Relaxed structures from a DFT study of these cases:
- the reaction Sr* + F* + Hacnac(g) → Sr(acnac)* + HF(g) (acnac = 4-iminopent-2-en-2-olate) at a top Sr atom (originally bonded to 7 F) on SrF2(111)
- the reaction Sr(acnac)* + F* → Sr vacancy + SrF(acnac)(g) (acnac = 4-iminopent-2-en-2-olate) at a top Sr atom (originally bonded to 7 F) on SrF2(111)
- the reaction Sr* + 2 F* → Sr vacancy + SrF2(g) at a top Sr atom (originally bonded to 7 F) on SrF2(111)
- the reaction Sr* + 2 F* + Hacnac(g) → Sr vacancy + SrF(acnac)(g) + HF(g) (acnac = 4-iminopent-2-en-2-olate) at a top Sr atom (originally bonded to 7 F) on SrF2(111)
- the etch reaction SrF2(s) + Hacnac(g) → SrF(acnac)(g) + HF(g) (acnac = 4-iminopent-2-en-2-olate) of bulk SrF2 (Fm-3m)
- a top Sr atom (originally bonded to 7 F) carrying 1 acnac (the surface has 1 F fewer; acnac = 4-iminopent-2-en-2-olate) on SrF2(111)

They can include metastable forms and reference structures, such as a clean host or a free molecule. Learned potentials proposed many of the starting structures, and made any amorphous part.

A slab (54 F and 27 Sr atoms), relaxed in r2SCAN+rVV10 with the first 18 atoms held:
81
Lattice="12.2258 0 0 6.1129 10.5879 0 0 0 27.5" pbc="T T F"
F 2.039 3.528 6.001
F 6.114 3.528 6.001
F 10.19 3.528 6
F 4.077 7.057 6.001
F 8.152 7.057 6.001
F 12.227 7.057 6.001
F 6.114 10.587 6.001
F 10.19 10.587 6
F 14.265 10.586 6.001
Sr 4.076 2.352 6.808
Sr 8.152 2.352 6.808
Sr 12.227 2.352 6.808
Sr 6.114 5.881 6.809
Sr 10.189 5.881 6.808
Sr 14.265 5.881 6.808
Sr 8.152 9.41 6.808
Sr 12.227 9.41 6.808
Sr 16.302 9.41 6.809
F 10.189 8.237 7.649
F 2.041 1.176 7.651
F 6.113 1.174 7.652
F 10.189 1.176 7.652
F 4.074 4.704 7.652
F 8.153 4.705 7.653
F 12.227 4.705 7.653
F 6.118 8.233 7.652
F 14.265 8.232 7.652
F 8.15 2.35 9.283
F 4.077 2.351 9.286
F 12.229 2.351 9.285
F 6.114 5.881 9.288
F 10.19 5.879 9.281
F 14.265 5.882 9.283
F 8.153 9.412 9.284
F 12.23 9.41 9.283
F 16.303 9.411 9.287
Sr 2.041 1.176 10.129
Sr 6.117 1.175 10.129
Sr 10.192 1.174 10.131
Sr 4.076 4.706 10.131
Sr 8.153 4.703 10.129
Sr 12.227 4.704 10.128
Sr 6.116 8.234 10.131
Sr 10.189 8.234 10.129
Sr 14.264 8.233 10.128
F 0.003 -0.001 10.975
F 4.077 -0.001 10.975
F 2.04 3.529 10.974
F 6.115 3.527 10.974
F 10.19 3.526 10.976
F 4.076 7.055 10.975
F 8.155 7.057 10.974
F 12.226 7.056 10.974
F 14.264 10.586 10.976
F 2.039 1.177 12.608
F 6.114 1.175 12.609
F 10.192 1.174 12.61
F 4.077 4.702 12.608
F 8.152 4.705 12.606
F 12.23 4.705 12.606
F 6.115 8.233 12.608
F 10.192 8.232 12.606
F 14.265 8.234 12.608
Sr 2.039 3.529 13.449
Sr 6.114 3.53 13.45
Sr 10.189 3.527 13.449
Sr 12.227 7.058 13.449
Sr 4.076 -0.001 13.45
Sr 4.077 7.058 13.452
Sr 8.153 7.056 13.45
Sr 6.116 10.586 13.451
Sr 14.264 10.586 13.45
F 4.077 2.352 14.257
F 8.151 2.353 14.258
F 12.228 2.352 14.257
F 6.114 5.88 14.254
F 10.188 5.881 14.254
F 14.267 5.882 14.259
F 8.152 9.412 14.255
F 12.227 9.411 14.257
F 16.302 9.41 14.255

A slab (5 C, 53 F, 8 H, 1 N, 1 O and 27 Sr atoms), relaxed in r2SCAN+rVV10 with the first 18 atoms held:
95
Lattice="12.2258 0 0 6.1129 10.5879 0 0 0 27.5" pbc="T T F"
F 2.039 3.528 6.001
F 6.114 3.528 6.001
F 10.19 3.528 6
F 4.077 7.057 6.001
F 8.152 7.057 6.001
F 12.227 7.057 6.001
F 6.114 10.587 6.001
F 10.19 10.587 6
F 14.265 10.586 6.001
Sr 4.076 2.352 6.808
Sr 8.152 2.352 6.808
Sr 12.227 2.352 6.808
Sr 6.114 5.881 6.809
Sr 10.189 5.881 6.808
Sr 14.265 5.881 6.808
Sr 8.152 9.41 6.808
Sr 12.227 9.41 6.808
Sr 16.302 9.41 6.809
F 4.077 4.703 7.646
F 8.151 4.703 7.646
F 10.192 8.234 7.648
F 14.262 8.234 7.648
F 2.036 1.176 7.661
F 6.114 1.175 7.653
F 10.192 1.176 7.661
F 12.227 4.704 7.653
F 6.114 8.236 7.652
F 4.073 2.347 9.287
F 8.155 2.348 9.287
F 12.226 2.356 9.289
F 6.114 5.883 9.28
F 10.189 5.878 9.281
F 14.264 5.878 9.281
F 8.157 9.412 9.282
F 12.227 9.414 9.29
F 16.297 9.413 9.283
Sr 2.023 1.171 10.15
Sr 6.115 1.176 10.13
Sr 10.205 1.171 10.15
Sr 4.079 4.703 10.114
Sr 8.148 4.703 10.114
Sr 12.226 4.699 10.128
Sr 6.114 8.25 10.134
Sr 10.189 8.235 10.121
Sr 14.264 8.235 10.122
F 4.06 0.009 10.986
F 8.168 0.01 10.988
F 2.043 3.533 10.976
F 6.114 3.528 10.966
F 10.183 3.533 10.978
F 12.226 7.037 10.963
F 4.075 7.055 10.954
F 8.152 7.055 10.954
F 6.114 10.584 10.978
F 6.114 1.174 12.604
F 4.084 4.699 12.591
F 8.143 4.7 12.592
F 12.225 4.656 12.63
F 6.114 8.229 12.61
F 10.215 8.224 12.579
F 14.235 8.224 12.577
F 1.977 1.218 12.66
F 10.252 1.22 12.662
Sr 2.08 3.545 13.443
Sr 6.113 3.528 13.441
Sr 10.145 3.546 13.443
Sr 4.079 7.058 13.415
Sr 8.145 7.06 13.418
Sr 12.227 7.06 13.431
Sr 10.187 10.585 13.45
Sr 14.268 10.584 13.454
Sr 6.114 10.555 13.592
F 10.165 5.896 14.234
F 14.287 5.895 14.232
F 8.223 9.354 14.198
F 16.228 9.351 14.189
F 4.087 2.36 14.25
F 8.14 2.36 14.252
F 6.113 5.877 14.256
F 12.226 9.405 14.256
O 12.233 2.454 14.753
H 11.376 4.812 15.761
H 13.126 4.793 15.818
C 12.226 2.833 16.006
C 12.23 4.327 16.245
N 6.127 10.4 16.161
H 6.155 9.426 16.459
C 12.222 2.021 17.116
C 12.236 0.59 17.195
H 12.2 4.571 17.305
H 12.226 2.534 18.069
C 0.028 0.038 18.6
H 6.157 9.536 18.601
H 0.904 0.403 19.141
H 11.375 0.378 19.153

A slab (5 C, 53 F, 8 H, 1 N, 1 O and 27 Sr atoms), relaxed in r2SCAN+rVV10 with the first 18 atoms held:
95
Lattice="12.2258 0 0 6.1129 10.5879 0 0 0 27.5" pbc="T T F"
F 2.039 3.528 6.001
F 6.114 3.528 6.001
F 10.19 3.528 6
F 4.077 7.057 6.001
F 8.152 7.057 6.001
F 12.227 7.057 6.001
F 6.114 10.587 6.001
F 10.19 10.587 6
F 14.265 10.586 6.001
Sr 4.076 2.352 6.808
Sr 8.152 2.352 6.808
Sr 12.227 2.352 6.808
Sr 6.114 5.881 6.809
Sr 10.189 5.881 6.808
Sr 14.265 5.881 6.808
Sr 8.152 9.41 6.808
Sr 12.227 9.41 6.808
Sr 16.302 9.41 6.809
F 2.042 1.175 7.648
F 6.111 1.175 7.648
F 6.114 8.233 7.646
F 14.265 8.232 7.646
F 10.189 1.177 7.653
F 4.077 4.704 7.653
F 8.155 4.705 7.661
F 12.224 4.705 7.661
F 10.19 8.233 7.652
F 4.077 2.355 9.29
F 8.147 2.354 9.282
F 12.232 2.354 9.282
F 6.118 5.877 9.287
F 10.19 5.886 9.289
F 14.261 5.877 9.287
F 8.152 9.407 9.28
F 12.227 9.407 9.281
F 16.302 9.412 9.28
Sr 2.039 1.176 10.121
Sr 6.114 1.176 10.121
Sr 10.189 1.191 10.134
Sr 4.077 4.705 10.13
Sr 8.168 4.699 10.15
Sr 12.211 4.7 10.15
Sr 6.111 8.232 10.114
Sr 10.19 8.228 10.128
Sr 14.268 8.232 10.114
F 6.13 3.538 10.985
F 10.19 3.525 10.978
F 14.249 3.539 10.985
F 4.076 7.057 10.966
F 8.147 7.062 10.977
F 12.232 7.062 10.977
F 6.115 10.584 10.954
F 10.19 10.565 10.963
F 14.264 10.584 10.955
F 2.067 1.165 12.577
F 6.086 1.165 12.578
F 10.189 1.17 12.611
F 4.077 4.705 12.603
F 6.106 8.229 12.591
F 10.19 8.184 12.63
F 14.273 8.229 12.592
F 8.214 4.749 12.66
F 12.165 4.749 12.66
Sr 4.076 0.002 13.43
Sr 8.156 0.001 13.418
Sr 12.223 0 13.416
Sr 4.077 7.057 13.442
Sr 8.109 7.074 13.443
Sr 12.27 7.074 13.443
Sr 2.036 3.526 13.451
Sr 6.117 3.526 13.451
Sr 10.189 3.497 13.594
F 8.078 2.295 14.192
F 12.302 2.293 14.19
F 8.129 9.424 14.233
F 12.25 9.424 14.234
F 4.077 2.347 14.255
F 6.104 5.889 14.251
F 14.275 5.889 14.251
F 16.303 9.406 14.256
O 10.187 5.98 14.755
H 9.303 8.32 15.8
H 11.054 8.332 15.787
C 10.193 6.356 16.009
N 10.207 3.334 16.163
C 10.185 7.85 16.249
H 10.219 2.36 16.461
C 10.206 5.544 17.117
C 10.216 4.112 17.197
H 10.191 8.092 17.31
H 10.211 6.056 18.071
H 10.245 2.471 18.603
C 10.239 3.56 18.602
H 11.122 3.918 19.137
H 9.367 3.908 19.161

A slab (5 C, 53 F, 8 H, 1 N, 1 O and 27 Sr atoms), relaxed in r2SCAN+rVV10 with the first 18 atoms held:
95
Lattice="12.2258 0 0 6.1129 10.5879 0 0 0 27.5" pbc="T T F"
F 2.039 3.528 6.001
F 6.114 3.528 6.001
F 10.19 3.528 6
F 4.077 7.057 6.001
F 8.152 7.057 6.001
F 12.227 7.057 6.001
F 6.114 10.587 6.001
F 10.19 10.587 6
F 14.265 10.586 6.001
Sr 4.076 2.352 6.808
Sr 8.152 2.352 6.808
Sr 12.227 2.352 6.808
Sr 6.114 5.881 6.809
Sr 10.189 5.881 6.808
Sr 14.265 5.881 6.808
Sr 8.152 9.41 6.808
Sr 12.227 9.41 6.808
Sr 16.302 9.41 6.809
F 6.117 8.233 7.635
F 14.263 8.236 7.642
F 2.037 1.179 7.665
F 6.113 1.175 7.652
F 10.191 1.177 7.658
F 4.075 4.702 7.656
F 8.154 4.704 7.651
F 12.227 4.701 7.661
F 10.19 8.234 7.65
F 4.072 2.349 9.287
F 8.152 2.353 9.282
F 12.225 2.353 9.291
F 6.117 5.869 9.28
F 10.194 5.876 9.286
F 14.258 5.877 9.285
F 8.159 9.419 9.283
F 12.223 9.415 9.289
F 16.305 9.416 9.279
Sr 6.108 1.18 10.126
Sr 10.194 1.188 10.139
Sr 4.061 4.687 10.141
Sr 8.157 4.696 10.129
Sr 6.128 8.227 10.086
Sr 10.191 8.235 10.124
Sr 14.262 8.236 10.109
Sr 2.035 1.2 10.155
Sr 12.23 4.688 10.155
F 4.087 7.055 10.919
F 4.055 0.012 10.994
F 8.161 0.026 10.959
F 6.119 3.525 10.977
F 10.181 3.529 11.005
F 14.258 3.534 11.018
F 8.165 7.047 10.955
F 12.222 7.037 10.972
F 6.118 10.576 10.953
F 6.161 8.208 12.549
F 14.248 8.282 12.541
F 6.103 1.168 12.602
F 10.243 1.207 12.648
F 4.086 4.673 12.62
F 8.157 4.692 12.621
F 10.196 8.246 12.596
F 1.974 1.221 12.672
F 12.205 4.629 12.657
Sr 8.168 7.049 13.428
Sr 4.128 7.056 13.353
Sr 12.234 7.053 13.427
Sr 6.134 10.499 13.407
Sr 14.253 10.586 13.415
Sr 4.067 0.009 13.463
Sr 6.104 3.52 13.455
Sr 10.153 3.559 13.527
Sr 14.245 3.571 13.631
F 14.363 6.041 14.075
F 6.133 5.886 14.246
F 16.291 9.354 14.154
F 4.094 2.339 14.298
F 8.135 2.33 14.264
F 10.17 5.923 14.261
F 8.159 9.38 14.262
F 12.228 9.405 14.264
O 12.174 2.056 14.78
H 10.393 0.239 15.618
N 12.995 4.608 15.768
C 11.462 2.114 15.863
H 13.426 5.521 15.895
C 10.91 0.816 16.387
C 11.921 4.497 16.484
C 11.177 3.274 16.559
H 11.751 0.2 16.726
H 10.484 6.018 16.866
H 10.242 0.964 17.233
C 11.399 5.634 17.324
H 10.451 3.199 17.358
H 12.125 6.446 17.387
H 11.15 5.303 18.334

A slab (5 C, 53 F, 8 H, 1 N, 1 O and 27 Sr atoms), relaxed in r2SCAN+rVV10 with the first 18 atoms held:
95
Lattice="12.2258 0 0 6.1129 10.5879 0 0 0 27.5" pbc="T T F"
F 2.039 3.528 6.001
F 6.114 3.528 6.001
F 10.19 3.528 6
F 4.077 7.057 6.001
F 8.152 7.057 6.001
F 12.227 7.057 6.001
F 6.114 10.587 6.001
F 10.19 10.587 6
F 14.265 10.586 6.001
Sr 4.076 2.352 6.808
Sr 8.152 2.352 6.808
Sr 12.227 2.352 6.808
Sr 6.114 5.881 6.809
Sr 10.189 5.881 6.808
Sr 14.265 5.881 6.808
Sr 8.152 9.41 6.808
Sr 12.227 9.41 6.808
Sr 16.302 9.41 6.809
F 6.113 1.173 7.648
F 4.075 4.706 7.646
F 6.113 8.234 7.646
F 10.191 8.236 7.648
F 2.038 1.175 7.653
F 10.192 1.177 7.661
F 8.154 4.704 7.653
F 12.226 4.702 7.661
F 14.265 8.234 7.653
F 8.151 2.346 9.282
F 12.231 2.349 9.289
F 4.073 2.353 9.281
F 6.116 5.88 9.28
F 10.194 5.884 9.283
F 14.259 5.88 9.287
F 8.149 9.412 9.281
F 12.23 9.408 9.29
F 16.301 9.415 9.287
Sr 2.034 1.178 10.128
Sr 6.115 1.174 10.121
Sr 10.193 1.192 10.15
Sr 4.076 4.708 10.114
Sr 8.165 4.697 10.134
Sr 12.214 4.693 10.15
Sr 6.112 8.232 10.114
Sr 10.191 8.233 10.122
Sr 14.265 8.234 10.131
F 4.058 0.009 10.963
F 8.169 0.008 10.987
F 2.045 3.53 10.977
F 6.112 3.529 10.953
F 10.187 3.529 10.977
F 12.228 7.038 10.986
F 4.076 7.057 10.966
F 8.15 7.059 10.955
F 6.116 10.579 10.977
F 1.996 1.199 12.63
F 6.092 1.156 12.578
F 4.076 4.714 12.591
F 8.148 4.708 12.61
F 6.106 8.228 12.592
F 14.264 8.234 12.604
F 10.195 8.262 12.579
F 10.26 1.207 12.661
F 12.234 4.629 12.661
Sr 6.117 3.531 13.415
Sr 2.074 3.555 13.442
Sr 4.075 7.057 13.441
Sr 8.151 7.051 13.419
Sr 6.107 10.54 13.443
Sr 10.192 10.586 13.432
Sr 8.152 0.003 13.453
Sr 12.223 7.056 13.452
Sr 10.162 3.544 13.592
F 8.064 2.317 14.19
F 4.101 2.365 14.233
F 10.177 5.972 14.196
F 8.153 9.382 14.234
F 6.111 5.882 14.255
F 14.277 5.886 14.251
F 12.223 9.413 14.256
F 16.303 9.396 14.251
O 12.316 2.301 14.752
H 1.704 0.384 15.771
H 2.566 1.908 15.804
C 12.644 2.112 16.006
C 1.717 1.372 16.243
N 10.023 3.614 16.161
H 9.178 4.098 16.46
C 11.939 2.514 17.115
C 10.695 3.222 17.195
H 1.92 1.235 17.304
H 12.385 2.261 18.068
C 10.211 3.486 18.6
H 9.272 4.039 18.601
H 10.065 2.544 19.135
H 10.957 4.055 19.159

A slab (52 F and 26 Sr atoms), relaxed in r2SCAN+rVV10 with the first 18 atoms held:
78
Lattice="12.2258 0 0 6.1129 10.5879 0 0 0 27.5" pbc="T T F"
F 2.039 3.528 6.001
F 6.114 3.528 6.001
F 10.19 3.528 6
F 4.077 7.057 6.001
F 8.152 7.057 6.001
F 12.227 7.057 6.001
F 6.114 10.587 6.001
F 10.19 10.587 6
F 14.265 10.586 6.001
Sr 4.076 2.352 6.808
Sr 8.152 2.352 6.808
Sr 12.227 2.352 6.808
Sr 6.114 5.881 6.809
Sr 10.189 5.881 6.808
Sr 14.265 5.881 6.808
Sr 8.152 9.41 6.808
Sr 12.227 9.41 6.808
Sr 16.302 9.41 6.809
F 10.19 1.165 7.644
F 6.116 8.238 7.631
F 14.264 8.237 7.631
F 2.007 1.191 7.652
F 6.147 1.191 7.652
F 4.077 4.696 7.651
F 8.142 4.718 7.655
F 12.236 4.717 7.656
F 10.19 8.183 7.678
F 16.303 9.401 9.248
F 4.078 2.323 9.265
F 6.088 5.898 9.265
F 14.291 5.898 9.267
F 8.17 9.406 9.251
F 12.21 9.405 9.252
F 8.278 2.435 9.366
F 12.102 2.435 9.367
F 10.189 5.723 9.405
Sr 10.19 1.06 10.139
Sr 2.047 1.163 10.134
Sr 6.109 1.163 10.134
Sr 8.025 4.764 10.141
Sr 12.353 4.764 10.146
Sr 6.096 8.261 10.103
Sr 14.284 8.26 10.104
Sr 4.077 4.693 10.156
Sr 10.19 8.203 10.153
F 2.065 3.513 10.931
F 6.094 3.514 10.934
F 4.078 7.063 10.939
F 8.11 7.113 10.907
F 12.27 7.113 10.909
F 6.138 10.578 10.911
F 14.245 10.578 10.911
F 10.192 10.498 10.98
F 10.191 1.13 12.5
F 2.077 1.156 12.523
F 6.081 1.154 12.522
F 8.078 4.815 12.533
F 12.308 4.817 12.54
F 4.076 4.732 12.6
F 6.068 8.263 12.555
F 14.317 8.264 12.556
F 10.192 7.94 12.706
Sr 7.974 7.096 13.36
Sr 12.412 7.096 13.364
Sr 4.078 0.018 13.47
Sr 8.182 0.101 13.498
Sr 12.202 0.101 13.497
Sr 6.138 3.507 13.499
Sr 14.243 3.509 13.5
Sr 16.306 7.079 13.462
F 4.076 2.339 14.2
F 8.158 9.374 14.166
F 12.225 9.375 14.168
F 6.085 5.921 14.283
F 14.305 5.925 14.292
F 16.304 9.409 14.265
F 7.639 2.092 14.584
F 12.744 2.091 14.586

A molecule (5 C, 1 F, 8 H, 1 N, 1 O and 1 Sr atoms), relaxed in r2SCAN+rVV10:
17
pbc="F F F"
Sr -1.893 2.273 -1.037
F -2.023 4.398 -0.95
O -0.219 0.836 -1.784
C 0.461 -0.126 -1.297
C 1.425 -0.795 -2.243
C 0.38 -0.586 0.015
C -0.434 -0.094 1.066
C -0.218 -0.765 2.402
N -1.315 0.88 0.962
H 1.976 -1.612 -1.784
H 0.875 -1.171 -3.108
H 2.129 -0.049 -2.619
H 1.035 -1.406 0.278
H -0.273 -1.85 2.303
H 0.78 -0.531 2.781
H -0.952 -0.441 3.139
H -1.734 1.041 1.874

A molecule (2 F and 1 Sr atoms), relaxed in r2SCAN+rVV10:
3
pbc="F F F"
Sr -0.086 0.509 -0.364
F 0.095 0.849 1.714
F -0.01 -1.359 -1.35

A slab (52 F and 26 Sr atoms), relaxed in r2SCAN+rVV10 with the first 18 atoms held:
78
Lattice="12.2258 0 0 6.1129 10.5879 0 0 0 27.5" pbc="T T F"
F 2.039 3.528 6.001
F 6.114 3.528 6.001
F 10.19 3.528 6
F 4.077 7.057 6.001
F 8.152 7.057 6.001
F 12.227 7.057 6.001
F 6.114 10.587 6.001
F 10.19 10.587 6
F 14.265 10.586 6.001
Sr 4.076 2.352 6.808
Sr 8.152 2.352 6.808
Sr 12.227 2.352 6.808
Sr 6.114 5.881 6.809
Sr 10.189 5.881 6.808
Sr 14.265 5.881 6.808
Sr 8.152 9.41 6.808
Sr 12.227 9.41 6.808
Sr 16.302 9.41 6.809
F 6.099 1.167 7.643
F 4.08 4.701 7.647
F 6.112 8.232 7.625
F 14.264 8.238 7.647
F 2.046 1.17 7.661
F 10.193 1.177 7.659
F 8.156 4.707 7.662
F 12.229 4.705 7.669
F 10.189 8.244 7.661
F 4.064 2.328 9.294
F 8.101 2.324 9.269
F 12.276 2.33 9.287
F 6.124 5.88 9.274
F 10.198 5.934 9.286
F 14.276 5.887 9.293
F 8.158 9.412 9.274
F 12.199 9.415 9.295
F 16.305 9.417 9.274
Sr 2.024 1.175 10.132
Sr 6.101 1.17 10.127
Sr 4.109 4.708 10.102
Sr 6.099 8.225 10.056
Sr 10.182 8.221 10.133
Sr 14.284 8.262 10.101
Sr 10.177 1.217 10.166
Sr 8.184 4.672 10.168
Sr 12.203 4.691 10.169
F 10.201 3.532 10.722
F 6.147 10.541 10.949
F 8.128 0.004 10.976
F 2.092 3.527 10.969
F 6.105 3.507 10.978
F 4.077 7.059 10.965
F 8.13 7.106 10.952
F 12.254 7.107 10.967
F 10.096 10.533 11.079
F 6.067 8.209 12.549
F 10.228 1.023 12.618
F 6.045 1.141 12.566
F 4.129 4.749 12.599
F 8.032 4.818 12.619
F 14.329 8.266 12.598
F 12.392 4.805 12.676
F 1.825 1.301 12.782
F 10.189 7.988 12.785
Sr 2.176 3.662 13.365
Sr 7.992 7.05 13.36
Sr 12.413 7.117 13.364
Sr 18.255 10.454 13.357
Sr 4.073 0 13.499
Sr 8.156 0.082 13.491
Sr 6.183 3.494 13.493
Sr 4.09 7.068 13.464
F 4.037 2.351 14.238
F 8.106 9.387 14.201
F 12.207 9.382 14.237
F 6.073 5.929 14.346
F 14.339 5.927 14.348
F 16.326 9.353 14.342
F 7.653 2.068 14.631

A slab (52 F and 26 Sr atoms), relaxed in r2SCAN+rVV10 with the first 18 atoms held:
78
Lattice="12.2258 0 0 6.1129 10.5879 0 0 0 27.5" pbc="T T F"
F 2.039 3.528 6.001
F 6.114 3.528 6.001
F 10.19 3.528 6
F 4.077 7.057 6.001
F 8.152 7.057 6.001
F 12.227 7.057 6.001
F 6.114 10.587 6.001
F 10.19 10.587 6
F 14.265 10.586 6.001
Sr 4.076 2.352 6.808
Sr 8.152 2.352 6.808
Sr 12.227 2.352 6.808
Sr 6.114 5.881 6.809
Sr 10.189 5.881 6.808
Sr 14.265 5.881 6.808
Sr 8.152 9.41 6.808
Sr 12.227 9.41 6.808
Sr 16.302 9.41 6.809
F 2.048 1.164 7.641
F 6.106 1.164 7.642
F 10.189 1.178 7.623
F 4.077 4.7 7.659
F 8.153 4.702 7.668
F 12.227 4.701 7.666
F 6.108 8.241 7.652
F 10.189 8.247 7.671
F 14.271 8.241 7.652
F 4.075 2.324 9.29
F 8.113 2.315 9.253
F 12.265 2.312 9.253
F 6.111 5.897 9.3
F 10.191 5.9 9.291
F 14.272 5.896 9.299
F 8.115 9.425 9.302
F 12.261 9.425 9.301
F 16.3 9.438 9.265
Sr 10.188 1.225 10.025
Sr 2.046 1.17 10.129
Sr 6.107 1.171 10.13
Sr 4.078 4.697 10.146
Sr 10.188 8.206 10.137
Sr 6.089 8.258 10.119
Sr 14.286 8.256 10.12
Sr 8.174 4.677 10.186
Sr 12.208 4.675 10.183
F 10.19 3.46 10.795
F 12.251 7.105 10.949
F 2.055 3.495 10.975
F 6.101 3.496 10.974
F 8.124 7.107 10.951
F 16.301 7.083 10.976
F 10.189 10.493 10.994
F 8.284 0.088 11.108
F 12.092 0.088 11.108
F 2.105 1.101 12.554
F 6.045 1.103 12.555
F 4.081 4.75 12.62
F 8.019 4.817 12.617
F 12.376 4.811 12.61
F 6.104 8.261 12.604
F 14.262 8.254 12.605
F 10.185 7.974 12.746
Sr 7.991 7.046 13.377
Sr 12.376 7.036 13.376
Sr 16.299 7.086 13.44
Sr 2.035 3.514 13.489
Sr 6.127 3.516 13.489
Sr 10.188 10.563 13.47
Sr 0.161 0.007 13.569
Sr 7.984 0.001 13.569
F 16.3 9.638 14.034
F 4.081 2.308 14.226
F 6.045 5.949 14.333
F 14.327 5.948 14.333
F 8.191 9.332 14.294
F 12.18 9.323 14.291
F 7.73 2.099 14.501
F 12.664 2.098 14.51

A slab (52 F and 26 Sr atoms), relaxed in r2SCAN+rVV10 with the first 18 atoms held:
78
Lattice="12.2258 0 0 6.1129 10.5879 0 0 0 27.5" pbc="T T F"
F 2.039 3.528 6.001
F 6.114 3.528 6.001
F 10.19 3.528 6
F 4.077 7.057 6.001
F 8.152 7.057 6.001
F 12.227 7.057 6.001
F 6.114 10.587 6.001
F 10.19 10.587 6
F 14.265 10.586 6.001
Sr 4.076 2.352 6.808
Sr 8.152 2.352 6.808
Sr 12.227 2.352 6.808
Sr 6.114 5.881 6.809
Sr 10.189 5.881 6.808
Sr 14.265 5.881 6.808
Sr 8.152 9.41 6.808
Sr 12.227 9.41 6.808
Sr 16.302 9.41 6.809
F 10.189 1.165 7.645
F 6.115 8.238 7.631
F 14.264 8.237 7.631
F 2.007 1.192 7.652
F 6.147 1.192 7.653
F 4.077 4.696 7.651
F 8.142 4.718 7.655
F 12.236 4.717 7.656
F 10.19 8.184 7.678
F 16.302 9.401 9.248
F 4.077 2.324 9.266
F 6.087 5.899 9.266
F 14.291 5.898 9.267
F 8.17 9.406 9.251
F 12.21 9.406 9.252
F 8.278 2.435 9.367
F 12.102 2.434 9.367
F 10.189 5.723 9.404
Sr 10.19 1.059 10.14
Sr 2.046 1.163 10.134
Sr 6.109 1.163 10.134
Sr 8.025 4.765 10.141
Sr 12.352 4.763 10.146
Sr 6.095 8.261 10.103
Sr 14.283 8.26 10.105
Sr 4.077 4.693 10.157
Sr 10.19 8.203 10.153
F 2.064 3.513 10.932
F 6.095 3.515 10.935
F 4.077 7.063 10.939
F 8.11 7.114 10.907
F 12.268 7.113 10.91
F 6.137 10.578 10.911
F 14.244 10.577 10.912
F 10.191 10.498 10.98
F 10.191 1.126 12.5
F 2.077 1.155 12.523
F 6.081 1.153 12.523
F 8.083 4.817 12.534
F 12.31 4.816 12.539
F 4.078 4.732 12.601
F 6.067 8.263 12.555
F 14.315 8.262 12.557
F 10.191 7.94 12.705
Sr 7.973 7.096 13.361
Sr 12.41 7.094 13.364
Sr 4.078 0.017 13.47
Sr 8.181 0.098 13.498
Sr 12.201 0.1 13.497
Sr 6.14 3.506 13.499
Sr 14.245 3.507 13.5
Sr 16.305 7.078 13.462
F 4.078 2.338 14.2
F 8.158 9.373 14.168
F 12.223 9.373 14.169
F 6.085 5.92 14.282
F 14.303 5.923 14.292
F 16.304 9.407 14.265
F 7.638 2.091 14.585
F 12.745 2.09 14.586
